Relaxed structures: Pn-3m Ag2O(110) on R-3m KErS2(10-14)

3 cells of Ag2O(110) on 3 of KErS2(10-14), with [1-11] along [20-2-1]; the film is strained by +5.0% and +3.1% in the plane and −8.1% along its normal. The learned potential PET-MAD placed the film on the substrate, for up to three pairs of terminations. DFT then relaxed up to 6 Å on each side of the interface, with the rest of the substrate held and the rest of the film rigid, and the same atoms of each slab alone.

The interface (84 Ag, 21 Er, 21 K, 42 O and 42 S atoms), relaxed in r2SCAN+rVV10:
210
Lattice="0 8.597 0 -11.9386 0 0 0 0 53.76" pbc="T T F"
K -11.933 6.032 7.133
K -7.953 6.032 7.133
K -3.974 6.032 7.133
S -9.946 8.497 7.129
S -5.966 8.497 7.129
S -1.987 8.497 7.129
Er -7.959 1.643 7.522
Er -3.979 1.643 7.522
Er 0 1.643 7.522
S -9.947 3.563 7.487
S -5.967 3.563 7.487
S -1.988 3.563 7.487
S -7.958 1.759 10.171
S -3.979 1.759 10.171
S 0.001 1.759 10.171
Er -9.949 3.681 10.239
Er -5.97 3.681 10.239
Er -1.99 3.681 10.239
K -9.947 7.913 10.241
K -5.967 7.913 10.241
K -1.988 7.913 10.241
S -7.959 5.531 10.416
S -3.98 5.531 10.416
S 0 5.531 10.416
S -9.949 3.672 13.021
S -5.969 3.672 13.021
S -1.99 3.672 13.021
K -7.959 1.228 13.207
K -3.979 1.228 13.207
K 0 1.228 13.207
Er -7.959 5.527 13.207
Er -3.979 5.527 13.207
Er 0 5.527 13.207
S -9.949 7.382 13.393
S -5.969 7.382 13.393
S -1.99 7.382 13.393
S -7.959 5.514 15.934
S -3.979 5.514 15.934
S 0 5.514 15.934
K -9.949 3.071 16.12
K -5.969 3.071 16.12
K -1.99 3.071 16.12
Er -9.949 7.369 16.12
Er -5.969 7.369 16.12
Er -1.99 7.369 16.12
S -7.959 0.627 16.306
S -3.979 0.627 16.306
S 0 0.627 16.306
S -9.949 7.356 18.847
S -5.969 7.356 18.847
S -1.99 7.356 18.847
Er -7.959 0.614 19.033
Er -3.979 0.614 19.033
Er 0 0.614 19.033
K -7.959 4.913 19.033
K -3.979 4.913 19.033
K 0 4.913 19.033
S -9.949 2.469 19.219
S -5.969 2.469 19.219
S -1.99 2.469 19.219
S -3.978 0.62 21.735
S -0.005 0.614 21.743
S -7.967 0.609 21.772
Er -1.986 2.484 21.913
Er -9.939 2.486 21.954
Er -5.995 2.483 21.959
K -9.928 6.743 21.974
K -5.995 6.749 21.993
K -1.994 6.759 21.958
S -7.972 4.302 22.205
S -3.974 4.321 22.175
S -0.008 4.317 22.189
K -11.842 0.013 24.714
K -4.024 0.12 24.712
S -9.968 2.396 24.719
S -5.967 2.405 24.693
S -2.016 2.457 24.672
Er -4.087 4.27 24.947
K -7.948 0.012 24.957
Er -11.902 4.294 25.034
Er -7.939 4.202 25.116
S -9.934 6.14 25.094
S -5.975 6.155 25.112
S -2.004 6.21 25.125
Ag -1.657 1.428 26.86
Ag -4.004 6.644 26.864
O -0.008 3.993 27.116
O -8.077 3.795 27.196
O -4.178 4.306 27.159
Ag -1.165 7.037 27.338
Ag -10.351 7.275 27.25
Ag -10.001 2.242 27.368
O -3.966 0.24 27.465
O -7.984 8.021 27.49
Ag -4.327 2.283 27.615
Ag -7.825 5.878 27.685
O -11.837 0.331 27.782
Ag -2.048 4.24 27.758
Ag -6.014 8.502 27.751
Ag -10.852 4.763 28.666
Ag -7.031 2.863 28.752
Ag -5.065 5.147 28.913
Ag -8.867 0.222 29.107
Ag -2.924 8.242 29.14
Ag -0.366 1.959 29.192
O -5.788 2.035 30.31
O -1.764 3.275 30.289
O -9.646 5.004 30.355
Ag -3.778 2.665 30.468
Ag -9.682 2.907 30.53
Ag -1.734 5.344 30.47
Ag -7.708 5.715 30.532
O -5.756 6.422 30.452
O -1.677 7.409 30.571
Ag -11.669 8.211 30.59
Ag -5.745 8.533 30.583
O -9.953 0.852 30.724
Ag -6.727 2.719 32.004
Ag -0.738 2.72 31.998
Ag -10.706 5.585 32.004
Ag -4.718 5.586 31.998
Ag -8.697 8.451 31.998
Ag -2.747 8.451 32.004
O -3.831 0.664 33.545
O -11.598 1.913 33.542
Ag -9.701 2.713 33.546
Ag -3.736 2.721 33.542
O -7.811 3.53 33.545
O -3.639 4.778 33.542
Ag -7.716 5.587 33.542
Ag -1.742 5.579 33.546
O -11.79 6.396 33.545
O -7.618 7.644 33.542
Ag -5.721 8.444 33.546
Ag -11.695 8.453 33.542
Ag -6.708 2.72 35.07
Ag -0.757 2.719 35.077
Ag -10.687 5.586 35.07
Ag -4.737 5.585 35.077
Ag -8.716 8.451 35.077
Ag -2.728 8.451 35.07
O -9.8 0.664 36.618
O -5.628 1.913 36.614
Ag -9.705 2.721 36.614
Ag -3.732 2.713 36.618
O -1.841 3.53 36.618
O -9.608 4.778 36.614
Ag -7.711 5.579 36.618
Ag -1.746 5.587 36.614
O -5.821 6.396 36.618
O -1.649 7.644 36.614
Ag -11.691 8.444 36.618
Ag -5.726 8.453 36.614
Ag -6.727 2.719 38.149
Ag -0.738 2.72 38.143
Ag -10.706 5.585 38.149
Ag -4.718 5.586 38.143
Ag -8.697 8.451 38.143
Ag -2.747 8.451 38.149
O -3.831 0.664 39.691
O -11.598 1.913 39.687
Ag -9.701 2.713 39.691
Ag -3.736 2.721 39.687
O -7.811 3.53 39.691
O -3.639 4.778 39.687
Ag -7.716 5.587 39.687
Ag -1.742 5.579 39.691
O -11.79 6.396 39.691
O -7.618 7.644 39.687
Ag -5.721 8.444 39.691
Ag -11.695 8.453 39.687
Ag -6.708 2.72 41.216
Ag -0.757 2.719 41.222
Ag -10.687 5.586 41.216
Ag -4.737 5.585 41.222
Ag -8.716 8.451 41.222
Ag -2.728 8.451 41.216
O -9.799 0.677 42.749
O -1.84 3.543 42.749
O -5.819 6.408 42.749
Ag -3.763 2.749 42.78
Ag -9.706 2.759 42.774
Ag -7.743 5.615 42.78
Ag -1.747 5.625 42.774
Ag -11.722 8.48 42.78
Ag -5.727 8.49 42.774
O -5.702 1.98 42.855
O -9.682 4.846 42.855
O -1.723 7.711 42.855
Ag -0.524 2.565 44.106
Ag -4.504 5.431 44.106
Ag -8.484 8.297 44.106
Ag -2.856 0.006 44.371
Ag -6.835 2.872 44.371
Ag -10.815 5.738 44.371
Ag -0.009 0.041 45.785
Ag -5.884 0.204 45.787
O -3.966 0.875 45.85
Ag -3.989 2.907 45.785
Ag -9.863 3.07 45.787
O -7.945 3.74 45.85
Ag -7.968 5.772 45.785
Ag -1.904 5.935 45.787
O -11.925 6.606 45.85
O -11.68 2.09 46.06
O -3.72 4.956 46.06
O -7.7 7.822 46.06
Ag -9.396 0.535 46.552
Ag -1.437 3.401 46.552
Ag -5.417 6.267 46.552

The strained slab of Pn-3m Ag2O(110) alone (84 Ag and 42 O atoms), relaxed in r2SCAN+rVV10:
126
Lattice="0 8.597 0 -11.9386 0 0 0 0 33.6" pbc="T T F"
Ag -11.728 4.062 6.894
Ag -9.647 0.499 7.051
Ag -4.039 7.285 7.072
O -7.864 8.008 7.232
O -11.278 1.897 7.332
O -3.82 5.073 7.275
O -11.858 6.262 7.325
O -4.015 0.862 7.552
O -7.587 3.941 7.63
Ag -1.872 5.662 7.574
Ag -7.747 5.97 7.647
Ag -6.077 0.399 7.682
Ag -3.928 2.976 7.654
Ag -0.266 8.371 7.83
Ag -9.417 3.051 7.886
Ag -10.761 5.717 9.023
Ag -2.842 0.168 9.142
Ag -0.484 2.423 9.07
Ag -6.611 2.994 9.138
Ag -4.803 5.5 9.071
Ag -8.44 8.185 9.359
O -1.693 3.455 10.468
O -9.837 0.655 10.644
O -5.587 1.97 10.645
Ag -3.65 2.745 10.62
O -9.682 4.826 10.583
Ag -1.715 5.558 10.578
O -5.832 6.407 10.643
O -1.731 7.668 10.56
Ag -5.712 8.488 10.644
Ag -9.759 2.738 10.725
Ag -7.757 5.612 10.662
Ag -11.743 8.447 10.677
Ag -6.742 2.73 12.163
Ag -0.754 2.731 12.156
Ag -10.722 5.596 12.163
Ag -4.734 5.597 12.156
Ag -8.713 8.462 12.156
Ag -2.763 8.462 12.163
O -3.847 0.675 13.704
O -11.614 1.924 13.7
Ag -9.717 2.724 13.704
Ag -3.752 2.732 13.7
O -7.827 3.541 13.704
O -3.655 4.789 13.7
Ag -7.731 5.598 13.7
Ag -1.758 5.59 13.704
O -11.806 6.407 13.704
O -7.634 7.655 13.7
Ag -11.711 8.463 13.7
Ag -5.737 8.455 13.704
Ag -6.724 2.731 15.229
Ag -0.773 2.73 15.236
Ag -10.703 5.597 15.229
Ag -4.753 5.596 15.236
Ag -8.732 8.462 15.236
Ag -2.744 8.462 15.229
O -9.816 0.675 16.777
O -5.644 1.924 16.773
Ag -9.721 2.732 16.773
Ag -3.748 2.724 16.777
O -1.857 3.541 16.777
O -9.624 4.789 16.773
Ag -7.727 5.59 16.777
Ag -1.762 5.598 16.773
O -5.837 6.407 16.777
O -1.665 7.655 16.773
Ag -11.707 8.455 16.777
Ag -5.742 8.463 16.773
Ag -6.742 2.73 18.308
Ag -0.754 2.731 18.302
Ag -10.722 5.596 18.308
Ag -4.734 5.597 18.302
Ag -8.713 8.462 18.302
Ag -2.763 8.462 18.308
O -3.847 0.675 19.849
O -11.614 1.924 19.846
Ag -9.717 2.724 19.85
Ag -3.752 2.732 19.846
O -7.827 3.541 19.849
O -3.655 4.789 19.846
Ag -7.731 5.598 19.846
Ag -1.758 5.59 19.85
O -11.806 6.407 19.849
O -7.634 7.655 19.846
Ag -11.711 8.463 19.846
Ag -5.737 8.455 19.85
Ag -6.724 2.731 21.374
Ag -0.773 2.73 21.381
Ag -10.703 5.597 21.374
Ag -4.753 5.596 21.381
Ag -8.732 8.462 21.381
Ag -2.744 8.462 21.374
O -9.815 0.688 22.908
Ag -9.722 2.77 22.933
Ag -3.779 2.76 22.939
O -1.856 3.554 22.908
Ag -7.759 5.626 22.939
Ag -1.763 5.636 22.933
O -5.835 6.419 22.908
Ag -11.738 8.491 22.939
Ag -5.743 8.501 22.933
O -5.718 1.991 23.013
O -9.697 4.857 23.013
O -1.738 7.722 23.013
Ag -0.54 2.576 24.264
Ag -4.52 5.442 24.264
Ag -8.499 8.308 24.264
Ag -2.872 0.018 24.53
Ag -6.851 2.883 24.53
Ag -10.831 5.749 24.53
Ag -0.025 0.052 25.944
Ag -5.9 0.215 25.946
Ag -4.005 2.918 25.944
Ag -9.879 3.08 25.946
Ag -7.984 5.783 25.944
Ag -1.92 5.946 25.946
O -3.982 0.885 26.009
O -7.961 3.751 26.009
O -0.002 6.617 26.009
O -11.695 2.101 26.218
O -3.736 4.967 26.218
O -7.716 7.833 26.218
Ag -9.412 0.546 26.711
Ag -1.453 3.412 26.711
Ag -5.433 6.278 26.711
